Relaxed structures from a DFT study of one Pb atom on free-standing monolayer 1H-MoS2 with two neighbouring S vacancies in the upper face

They can include metastable forms and reference structures, such as a clean host or a free molecule. Learned potentials proposed many of the starting structures, and made any amorphous part.

A slab (Mo27PbS52), relaxed in r2SCAN+rVV10:
80
Lattice="14.2758 8.2421 0 -14.2758 8.2421 0 0 0 17" pbc="T T F"
S -0.802 1.39 6.471
S -2.378 15.108 6.55
S 0.767 15.11 6.534
S 2.382 1.412 6.555
S -5.558 4.125 6.64
S -2.401 4.115 6.578
S 0.805 4.113 6.58
S -10.303 6.871 6.588
S -3.975 6.874 6.649
S -0.798 6.875 6.631
S 2.382 6.864 6.649
S 8.724 6.871 6.644
S 0.79 9.613 6.645
S 7.14 9.615 6.649
S 10.309 9.636 6.584
S 2.386 12.344 6.592
S -0.805 12.351 6.6
S 5.556 12.358 6.639
S 3.972 4.122 6.653
S 7.137 4.122 6.667
S -7.141 6.878 6.652
S 5.553 6.866 6.664
S -8.729 9.627 6.656
S -5.557 9.622 6.668
S -2.386 9.618 6.652
S 3.967 9.607 6.654
S -3.964 12.367 6.653
Mo 13.48 7.854 8.018
Mo 0.739 2.238 8.065
Mo -2.33 2.26 8.082
Mo -0.798 5.002 8.143
Mo -11.95 7.805 8.062
Mo 0.795 13.292 8.101
Mo 3.934 2.284 8.193
Mo -7.142 5.04 8.2
Mo -3.961 5.023 8.185
Mo 2.366 5.017 8.188
Mo 5.548 5.035 8.221
Mo 8.735 5.047 8.21
Mo -8.747 7.788 8.192
Mo -5.556 7.783 8.216
Mo -2.381 7.779 8.202
Mo 0.79 7.775 8.198
Mo 3.961 7.779 8.215
Mo 7.149 7.789 8.21
Mo 10.355 7.806 8.153
Mo -7.147 10.534 8.223
Mo -3.961 10.541 8.216
Mo -0.792 10.541 8.194
Mo 2.374 10.54 8.193
Mo 5.554 10.532 8.205
Mo 8.743 10.535 8.189
Mo -2.352 13.314 8.172
Mo 3.943 13.287 8.165
S 2.226 1.32 9.697
S -2.334 4.036 9.69
S 0.735 4.014 9.683
S -5.543 4.118 9.749
S -0.795 6.823 9.732
S -10.413 6.884 9.694
S 8.774 6.896 9.742
S 12.013 6.964 9.692
S 0.79 9.617 9.749
S 10.416 9.619 9.698
S -0.758 12.429 9.721
S 2.347 12.421 9.721
S 5.53 12.378 9.741
S 3.938 4.107 9.759
S 7.144 4.129 9.774
S -3.958 6.848 9.758
S 2.362 6.845 9.758
S -7.162 6.869 9.758
S 5.557 6.874 9.771
S -8.761 9.609 9.758
S -5.551 9.618 9.774
S -2.369 9.619 9.761
S 3.958 9.626 9.76
S 7.16 9.625 9.758
S -3.933 12.397 9.752
Pb 0.731 15.27 10.529

A slab (Mo27PbS52), relaxed in r2SCAN+rVV10:
80
Lattice="14.2758 8.2421 0 -14.2758 8.2421 0 0 0 17" pbc="T T F"
S -0.789 1.341 6.538
S 0.819 15.085 6.472
S -5.539 4.11 6.647
S -2.375 4.127 6.593
S 0.816 4.118 6.59
S -10.295 6.873 6.581
S -0.779 6.867 6.641
S -11.844 9.591 6.557
S 0.809 9.599 6.642
S 10.312 9.601 6.602
S -0.76 12.343 6.587
S 2.379 12.338 6.58
S 5.572 12.346 6.632
S -3.947 12.353 6.648
S -2.365 15.103 6.553
S 3.99 4.102 6.659
S -7.123 6.864 6.65
S -3.956 6.865 6.655
S 2.403 6.852 6.654
S 5.572 6.851 6.671
S 8.745 6.858 6.656
S -8.703 9.612 6.656
S -5.536 9.61 6.668
S -2.363 9.61 6.652
S 3.982 9.596 6.651
S 7.153 9.599 6.654
S -7.12 12.353 6.67
Mo -0.717 15.978 8.021
Mo 0.801 2.225 8.064
Mo -2.349 2.275 8.103
Mo -11.952 7.755 8.066
Mo 0.809 13.327 8.083
Mo 3.949 13.283 8.144
Mo -7.131 5.029 8.199
Mo -3.944 5.019 8.194
Mo -0.78 5.005 8.166
Mo 2.388 5.006 8.194
Mo 5.566 5.019 8.227
Mo -8.732 7.773 8.19
Mo -5.541 7.773 8.218
Mo -2.361 7.776 8.207
Mo 0.81 7.77 8.202
Mo 3.98 7.772 8.218
Mo 7.165 7.774 8.219
Mo 10.371 7.781 8.175
Mo -10.314 10.498 8.195
Mo -7.124 10.52 8.224
Mo -3.939 10.529 8.214
Mo -0.764 10.537 8.192
Mo 2.386 10.533 8.187
Mo 5.564 10.523 8.203
Mo 8.75 10.518 8.195
Mo -5.521 13.274 8.214
Mo -2.321 13.297 8.157
S 0.772 4.017 9.696
S -5.535 4.108 9.75
S -2.328 4.056 9.722
S -0.774 6.833 9.743
S -10.416 6.862 9.683
S -12.004 9.5 9.699
S 10.401 9.604 9.724
S -3.9 12.383 9.747
S -0.72 12.443 9.7
S 2.346 12.437 9.692
S 5.529 12.375 9.733
S -2.22 15.154 9.697
S 3.958 4.084 9.761
S -3.944 6.846 9.762
S 2.385 6.838 9.761
S -7.151 6.855 9.76
S 5.571 6.859 9.777
S 8.786 6.872 9.756
S -8.734 9.59 9.762
S -5.528 9.608 9.774
S -2.344 9.62 9.762
S 0.812 9.616 9.752
S 3.969 9.624 9.76
S 7.162 9.615 9.763
S -7.111 12.355 9.778
Pb -0.666 1.23 10.528

A slab (Mo27PbS52), relaxed in r2SCAN+rVV10:
80
Lattice="14.2758 8.2421 0 -14.2758 8.2421 0 0 0 17" pbc="T T F"
Pb -11.849 7.734 5.915
S 2.388 1.515 7.734
S 0.715 15.05 7.743
S -0.829 1.366 7.757
S 0.787 4.181 7.84
S -10.237 6.816 7.829
S 11.893 6.874 7.831
S 2.389 12.296 7.838
S -2.411 4.115 7.89
S 3.99 4.154 7.936
S -7.115 6.869 7.945
S -0.81 6.889 7.933
S 2.387 6.875 7.947
S -8.7 9.642 7.915
S 0.783 9.594 7.934
S 10.307 9.63 7.905
S -0.823 12.309 7.858
S 5.574 12.324 7.93
S -5.556 4.114 7.958
S 7.15 4.134 7.969
S -3.972 6.867 7.963
S 5.568 6.87 7.977
S 8.731 6.871 7.96
S -5.545 9.62 7.97
S -2.397 9.609 7.955
S 3.984 9.586 7.95
S 7.154 9.602 7.968
S -3.968 12.365 7.951
Mo -11.991 7.869 9.22
Mo 0.737 2.289 9.279
Mo 13.492 7.793 9.283
Mo 0.772 13.263 9.312
Mo -2.319 2.249 9.387
Mo 3.941 2.283 9.433
Mo -0.804 5.017 9.44
Mo -8.742 7.807 9.447
Mo 3.925 13.249 9.417
Mo -2.335 13.314 9.446
Mo -7.151 5.037 9.501
Mo -3.963 5.021 9.5
Mo 2.363 5.021 9.469
Mo 5.555 5.035 9.522
Mo -5.556 7.782 9.52
Mo -2.384 7.783 9.513
Mo 0.788 7.774 9.497
Mo 3.966 7.775 9.522
Mo 7.159 7.783 9.531
Mo 10.367 7.801 9.464
Mo -7.144 10.536 9.51
Mo -3.958 10.543 9.52
Mo -0.795 10.537 9.482
Mo 2.375 10.523 9.467
Mo 5.558 10.521 9.51
Mo 8.747 10.528 9.51
Mo -5.531 13.288 9.52
S 2.164 1.283 10.903
S -10.498 6.913 10.869
S -2.324 4.032 10.999
S 0.732 4.004 10.96
S 3.927 4.078 11.034
S -0.794 6.828 11.038
S -7.192 6.88 11.047
S -8.789 9.603 11.027
S 0.793 9.623 11.04
S 10.434 9.611 11.016
S -3.905 12.406 11.048
S 2.311 12.432 10.96
S 5.5 12.384 11.03
S -0.734 12.457 10.989
S -2.189 15.216 10.979
S -5.552 4.12 11.062
S -3.963 6.85 11.071
S 2.36 6.834 11.055
S 5.557 6.864 11.085
S 8.793 6.889 11.06
S -5.557 9.622 11.074
S -2.364 9.629 11.067
S 3.95 9.627 11.06
S 7.159 9.621 11.078
S -7.13 12.362 11.076

A slab (Mo27PbS52), relaxed in r2SCAN+rVV10:
80
Lattice="14.2758 8.2421 0 -14.2758 8.2421 0 0 0 17" pbc="T T F"
Pb -0.754 16.047 5.899
S -0.771 1.423 7.81
S 2.503 1.444 7.764
S 0.848 15.104 7.811
S -2.387 4.135 7.899
S 0.84 4.152 7.87
S -10.26 6.892 7.87
S 11.881 6.859 7.851
S 10.283 9.644 7.89
S -0.781 12.324 7.89
S 2.388 12.348 7.899
S -5.549 4.136 7.965
S 7.164 4.135 7.991
S 4.015 4.155 7.957
S -7.108 6.881 7.968
S -3.954 6.877 7.978
S -0.779 6.876 7.955
S 2.406 6.886 7.968
S 5.569 6.884 7.994
S 8.723 6.88 7.969
S -8.669 9.64 7.957
S -5.529 9.621 7.994
S -2.369 9.608 7.977
S 0.808 9.609 7.965
S 3.98 9.62 7.978
S 7.137 9.627 7.977
S -3.955 12.355 7.97
S 5.566 12.371 7.955
Mo 0.885 2.206 9.287
Mo 13.503 7.796 9.322
Mo -11.921 7.904 9.287
Mo -2.366 2.241 9.377
Mo 0.758 13.313 9.377
Mo 3.978 2.296 9.472
Mo -3.945 5.027 9.507
Mo -0.776 4.996 9.457
Mo 2.397 5.029 9.488
Mo 5.575 5.049 9.543
Mo -7.134 5.052 9.521
Mo 8.76 5.056 9.534
Mo -8.721 7.802 9.489
Mo -5.535 7.786 9.543
Mo -2.358 7.778 9.53
Mo 0.809 7.779 9.521
Mo 3.976 7.796 9.543
Mo 7.16 7.803 9.54
Mo 10.359 7.826 9.464
Mo -7.114 10.544 9.543
Mo -3.938 10.54 9.54
Mo -0.774 10.543 9.509
Mo 8.744 10.541 9.509
Mo 2.382 10.553 9.507
Mo 5.557 10.552 9.53
Mo -2.318 13.3 9.464
Mo 3.94 13.313 9.457
S 0.782 3.964 10.949
S -10.45 6.936 10.949
S 2.257 1.302 10.995
S -2.315 4.015 10.999
S 12.085 6.977 10.986
S 10.42 9.617 11.026
S -0.737 12.456 11.027
S 2.321 12.47 10.999
S -5.533 4.125 11.07
S 3.956 4.102 11.064
S 7.169 4.138 11.098
S -3.937 6.846 11.087
S -0.769 6.811 11.053
S 2.38 6.843 11.079
S -7.159 6.88 11.079
S 5.57 6.884 11.101
S 8.798 6.906 11.065
S -8.745 9.615 11.064
S -5.528 9.623 11.101
S -2.344 9.623 11.087
S 0.806 9.628 11.07
S 3.961 9.65 11.087
S 7.163 9.642 11.087
S -3.895 12.407 11.065
S 5.515 12.411 11.054
